Relaxed structures from a DFT study of one H2 molecule on free-standing monolayer 1H-MoS2 with two S vacancies, one in each face and as close as they can be

They can include metastable forms, forms that only their symmetry keeps from distorting, and reference structures, such as a clean host or a free molecule. Many lattices were held, and may come from another functional. Learned potentials proposed many of the starting structures, and made any amorphous part.

A sheet (27 Mo and 52 S atoms), relaxed in r2SCAN+rVV10:
79
Lattice="14.2902 8.2505 0 -14.2902 8.2505 0 0 0 17" pbc="T T F"
S -1.54 2.633 6.945
S 1.54 2.633 6.945
S -4.752 2.744 6.943
S 4.751 2.743 6.943
S -9.56 5.52 6.947
S -6.358 5.504 6.945
S -3.165 5.469 6.943
S 0 5.461 6.947
S 3.165 5.469 6.943
S 6.358 5.504 6.945
S 9.56 5.52 6.947
S -1.587 8.243 6.945
S 1.587 8.243 6.945
S -11.24 8.268 6.945
S -7.972 8.258 6.943
S -4.763 8.25 6.947
S 4.763 8.25 6.947
S 7.971 8.258 6.944
S 11.24 8.268 6.945
S -6.345 11.005 6.944
S -3.153 11.025 6.943
S 0 11.014 6.943
S 3.154 11.025 6.943
S 6.345 11.005 6.945
S -1.511 13.85 6.944
S 1.511 13.85 6.944
Mo -1.421 0.82 8.5
Mo 1.421 0.821 8.5
Mo -3.154 3.624 8.5
Mo 0 3.602 8.5
Mo 3.154 3.623 8.5
Mo -6.349 3.666 8.5
Mo 6.349 3.666 8.5
Mo -11.171 6.45 8.5
Mo -7.959 6.425 8.5
Mo -4.757 6.406 8.5
Mo -1.585 6.396 8.5
Mo 1.585 6.396 8.5
Mo 4.757 6.406 8.5
Mo 7.959 6.425 8.5
Mo 11.171 6.449 8.5
Mo -9.575 9.17 8.5
Mo -6.364 9.167 8.5
Mo -3.169 9.178 8.5
Mo 0 9.169 8.5
Mo 3.169 9.178 8.5
Mo 6.364 9.168 8.5
Mo 9.575 9.17 8.5
Mo -4.747 11.93 8.5
Mo 4.747 11.931 8.5
Mo -1.561 11.957 8.5
Mo 1.561 11.958 8.5
Mo 0 14.86 8.5
S -1.54 2.633 10.055
S 1.54 2.633 10.055
S -4.752 2.744 10.057
S 4.752 2.743 10.057
S -9.56 5.52 10.053
S -6.358 5.504 10.055
S -3.165 5.469 10.057
S 0 5.461 10.053
S 3.165 5.469 10.057
S 6.358 5.504 10.055
S 9.56 5.52 10.053
S -1.587 8.243 10.055
S 1.587 8.243 10.055
S -11.24 8.268 10.055
S -7.972 8.258 10.056
S -4.764 8.251 10.053
S 4.763 8.25 10.053
S 7.971 8.257 10.057
S 11.24 8.268 10.055
S -6.345 11.005 10.055
S -3.154 11.025 10.056
S 0 11.014 10.057
S 3.154 11.025 10.057
S 6.345 11.005 10.055
S -1.51 13.85 10.055
S 1.511 13.851 10.055

A sheet (2 H, 27 Mo and 52 S atoms), relaxed in r2SCAN+rVV10:
81
Lattice="14.2902 8.2505 0 -14.2902 8.2505 0 0 0 17" pbc="T T F"
S -1.541 2.629 5.665
S 1.54 2.629 5.666
S -6.358 5.499 5.666
S -3.165 5.464 5.665
S 0 5.457 5.668
S 3.165 5.464 5.665
S 6.358 5.498 5.665
S -4.764 8.245 5.668
S -1.587 8.238 5.666
S 1.587 8.237 5.666
S 4.763 8.245 5.668
S -11.24 8.263 5.665
S -7.972 8.252 5.664
S 7.971 8.252 5.664
S 11.239 8.263 5.665
S -9.539 10.989 5.664
S -6.345 10.999 5.666
S -3.154 11.02 5.664
S 0 11.009 5.663
S 3.154 11.02 5.664
S 6.345 11 5.666
S 9.538 10.989 5.664
S -4.73 13.765 5.667
S -1.511 13.845 5.664
S 1.511 13.845 5.665
S 4.73 13.765 5.668
Mo -3.155 3.619 7.221
Mo 0 3.597 7.221
Mo 3.154 3.619 7.221
Mo -7.959 6.42 7.221
Mo -4.758 6.401 7.221
Mo -1.584 6.391 7.221
Mo 1.584 6.391 7.221
Mo 4.757 6.401 7.221
Mo 7.959 6.419 7.22
Mo -12.869 9.066 7.219
Mo 12.869 9.066 7.219
Mo -9.575 9.166 7.221
Mo -6.364 9.162 7.221
Mo -3.169 9.173 7.221
Mo 0 9.165 7.221
Mo 3.169 9.173 7.221
Mo 6.364 9.162 7.22
Mo 9.575 9.166 7.22
Mo -7.941 11.911 7.221
Mo -4.747 11.925 7.22
Mo 4.747 11.925 7.221
Mo 7.941 11.911 7.221
Mo -1.561 11.952 7.22
Mo 1.56 11.952 7.22
Mo -3.12 14.695 7.22
Mo 3.119 14.695 7.22
Mo 0 14.855 7.218
S -1.54 2.627 8.775
S 1.54 2.627 8.776
S -6.359 5.499 8.776
S -3.165 5.464 8.777
S 0 5.456 8.774
S 3.165 5.464 8.777
S 6.358 5.499 8.776
S -4.764 8.246 8.774
S -1.587 8.238 8.776
S 1.587 8.238 8.776
S 4.764 8.246 8.773
S -11.241 8.263 8.775
S -7.972 8.252 8.777
S 7.972 8.252 8.776
S 11.24 8.263 8.774
S -9.539 10.989 8.778
S -6.345 11 8.776
S -3.153 11.02 8.776
S 0 11.01 8.777
S 3.153 11.02 8.776
S 6.345 10.999 8.776
S 9.538 10.989 8.777
S -4.73 13.765 8.773
S -1.509 13.846 8.774
S 1.509 13.846 8.774
S 4.729 13.765 8.773
H 0.093 0.079 10.735
H -0.205 16.257 11.337

A sheet (2 H, 27 Mo and 52 S atoms), relaxed in r2SCAN+rVV10:
81
Lattice="14.2902 8.2505 0 -14.2902 8.2505 0 0 0 17" pbc="T T F"
S -4.74 2.737 6.945
S 1.593 2.695 6.941
S 4.772 2.755 6.94
S -9.546 5.525 6.942
S -6.345 5.497 6.944
S -3.15 5.459 6.944
S 0.012 5.474 6.942
S 3.176 5.493 6.942
S 6.35 5.507 6.942
S 9.521 5.496 6.94
S -4.754 8.237 6.945
S -1.58 8.242 6.944
S 11.157 8.228 6.911
S -11.164 8.285 6.943
S -7.946 8.255 6.943
S 1.588 8.258 6.944
S 4.757 8.266 6.945
S 7.95 8.258 6.945
S -6.346 10.995 6.942
S -3.164 11.005 6.945
S 0 11.026 6.945
S 3.153 11.043 6.944
S 6.348 11.012 6.944
S -1.586 13.796 6.911
S -1.53 2.619 6.976
S 1.502 13.864 6.976
H 0.004 0.004 7.5
Mo 1.535 0.892 8.5
Mo -3.139 3.617 8.5
Mo 0.046 3.627 8.5
Mo -6.34 3.661 8.5
Mo 3.179 3.652 8.5
Mo 6.358 3.67 8.5
Mo -7.943 6.421 8.5
Mo -4.745 6.396 8.5
Mo -1.572 6.396 8.5
Mo 1.59 6.413 8.5
Mo 4.76 6.422 8.5
Mo 7.94 6.421 8.5
Mo 11.117 6.417 8.5
Mo -11.129 6.476 8.5
Mo 12.74 8.959 8.5
Mo -9.539 9.178 8.5
Mo -6.349 9.161 8.5
Mo -3.166 9.164 8.5
Mo 0.001 9.179 8.5
Mo 3.167 9.194 8.5
Mo 6.354 9.177 8.5
Mo 9.561 9.152 8.5
Mo -4.759 11.915 8.5
Mo 4.752 11.942 8.5
Mo -1.584 11.952 8.5
Mo 1.563 11.973 8.5
Mo -0.163 14.801 8.5
H 0.004 0.004 9.499
S -1.53 2.619 10.023
S 1.502 13.865 10.024
S -4.74 2.737 10.055
S 1.593 2.695 10.058
S 4.771 2.755 10.059
S -9.546 5.525 10.058
S -6.345 5.496 10.056
S -3.15 5.459 10.056
S 0.012 5.473 10.058
S 3.176 5.493 10.057
S 6.35 5.507 10.059
S 9.521 5.497 10.061
S -4.754 8.237 10.055
S -1.58 8.242 10.056
S 11.157 8.228 10.088
S -11.164 8.285 10.056
S -7.947 8.254 10.057
S 1.588 8.258 10.056
S 4.757 8.266 10.055
S 7.95 8.258 10.055
S -6.346 10.995 10.059
S -3.164 11.005 10.055
S 0 11.026 10.055
S 3.153 11.043 10.056
S 6.348 11.012 10.056
S -1.586 13.796 10.089

A sheet (2 H, 27 Mo and 52 S atoms), relaxed in r2SCAN+rVV10:
81
Lattice="14.2902 8.2505 0 -14.2902 8.2505 0 0 0 17" pbc="T T F"
S -1.541 2.633 5.68
S 1.54 2.633 5.68
S -4.752 2.743 5.679
S 4.751 2.743 5.679
S -9.561 5.519 5.683
S -6.359 5.504 5.681
S -3.166 5.469 5.68
S -0.001 5.461 5.683
S 3.165 5.469 5.679
S 6.357 5.503 5.681
S 9.56 5.519 5.684
S -4.764 8.25 5.684
S -1.588 8.242 5.681
S 1.586 8.242 5.681
S 4.762 8.25 5.684
S -11.24 8.268 5.68
S -7.971 8.257 5.68
S 7.97 8.257 5.68
S 11.238 8.267 5.68
S -6.345 11.004 5.681
S -3.154 11.024 5.68
S -0.001 11.013 5.679
S 3.153 11.024 5.679
S 6.344 11.004 5.681
S -1.512 13.849 5.681
S 1.51 13.849 5.68
Mo -1.422 0.82 7.234
Mo 1.42 0.82 7.234
Mo -3.155 3.623 7.235
Mo -0.001 3.602 7.235
Mo 3.154 3.623 7.235
Mo -6.35 3.665 7.236
Mo 6.348 3.665 7.236
Mo -11.172 6.449 7.235
Mo -7.96 6.424 7.236
Mo -4.758 6.405 7.236
Mo -1.585 6.395 7.236
Mo 1.584 6.396 7.236
Mo 4.757 6.405 7.236
Mo 7.958 6.424 7.236
Mo 11.17 6.449 7.236
Mo -9.576 9.17 7.236
Mo -6.364 9.167 7.237
Mo -3.169 9.177 7.237
Mo -0.001 9.169 7.236
Mo 3.168 9.177 7.236
Mo 6.363 9.167 7.236
Mo 9.574 9.17 7.236
Mo -4.747 11.93 7.236
Mo 4.746 11.93 7.236
Mo -1.561 11.956 7.236
Mo 1.56 11.957 7.236
Mo -0.001 14.859 7.234
S -1.541 2.631 8.79
S 1.539 2.631 8.79
S -4.752 2.743 8.792
S 4.751 2.743 8.793
S -9.562 5.519 8.788
S -6.359 5.503 8.791
S -3.166 5.468 8.792
S 0 5.461 8.789
S 3.165 5.468 8.792
S 6.357 5.503 8.791
S 9.56 5.519 8.789
S -4.764 8.25 8.789
S -1.588 8.242 8.792
S 1.587 8.242 8.791
S 4.763 8.25 8.789
S -11.242 8.268 8.79
S -7.972 8.257 8.792
S 7.971 8.257 8.792
S 11.24 8.267 8.79
S -6.345 11.004 8.792
S -3.154 11.024 8.793
S 0 11.014 8.793
S 3.153 11.025 8.792
S 6.344 11.005 8.791
S -1.51 13.851 8.791
S 1.509 13.851 8.79
H 14.101 8.176 10.835
H -13.952 8.373 11.321

A sheet (2 H, 27 Mo and 52 S atoms), relaxed in r2SCAN+rVV10:
81
Lattice="14.2902 8.2505 0 -14.2902 8.2505 0 0 0 17" pbc="T T F"
H 13.959 8.26 5.676
H -14.104 8.219 6.21
S -1.539 2.632 8.213
S 1.541 2.633 8.213
S -4.751 2.744 8.21
S 4.752 2.744 8.21
S -9.56 5.52 8.214
S -6.357 5.504 8.212
S -3.165 5.469 8.211
S 0.001 5.462 8.215
S 3.166 5.469 8.211
S 6.359 5.504 8.212
S 9.562 5.521 8.214
S -1.587 8.243 8.212
S 1.588 8.244 8.212
S -11.24 8.268 8.213
S -7.971 8.258 8.211
S -4.763 8.251 8.214
S 4.764 8.251 8.214
S 7.973 8.258 8.211
S 11.242 8.269 8.213
S -6.344 11.006 8.211
S -3.153 11.026 8.211
S 0 11.015 8.21
S 3.154 11.026 8.211
S 6.345 11.006 8.212
S -1.509 13.852 8.213
S 1.51 13.852 8.213
Mo -1.42 0.821 9.769
Mo 1.422 0.821 9.769
Mo -3.154 3.624 9.768
Mo 0.001 3.603 9.768
Mo 3.155 3.624 9.767
Mo -6.348 3.666 9.767
Mo 6.35 3.666 9.766
Mo -11.17 6.45 9.768
Mo -7.958 6.425 9.767
Mo -4.757 6.407 9.767
Mo -1.584 6.397 9.767
Mo 1.585 6.397 9.767
Mo 4.758 6.407 9.767
Mo 7.96 6.425 9.767
Mo 11.172 6.45 9.768
Mo -9.574 9.171 9.767
Mo -6.363 9.168 9.766
Mo -3.168 9.179 9.767
Mo 0.001 9.17 9.767
Mo 3.17 9.179 9.767
Mo 6.365 9.168 9.767
Mo 9.576 9.171 9.767
Mo -4.746 11.931 9.767
Mo 4.748 11.931 9.767
Mo -1.56 11.958 9.768
Mo 1.561 11.958 9.767
Mo 0.001 14.86 9.769
S -1.54 2.635 11.323
S 1.542 2.635 11.323
S -4.751 2.744 11.324
S 4.753 2.744 11.324
S -9.559 5.52 11.32
S -6.357 5.504 11.322
S -3.165 5.47 11.324
S 0.001 5.463 11.32
S 3.166 5.47 11.323
S 6.359 5.504 11.322
S 9.561 5.52 11.32
S -1.587 8.244 11.322
S 1.588 8.244 11.322
S -11.238 8.268 11.322
S -7.971 8.258 11.323
S -4.763 8.251 11.319
S 4.764 8.251 11.319
S 7.972 8.258 11.323
S 11.24 8.268 11.323
S -6.344 11.005 11.322
S -3.153 11.026 11.323
S 0.001 11.015 11.324
S 3.154 11.026 11.323
S 6.346 11.005 11.322
S -1.51 13.85 11.323
S 1.511 13.85 11.323
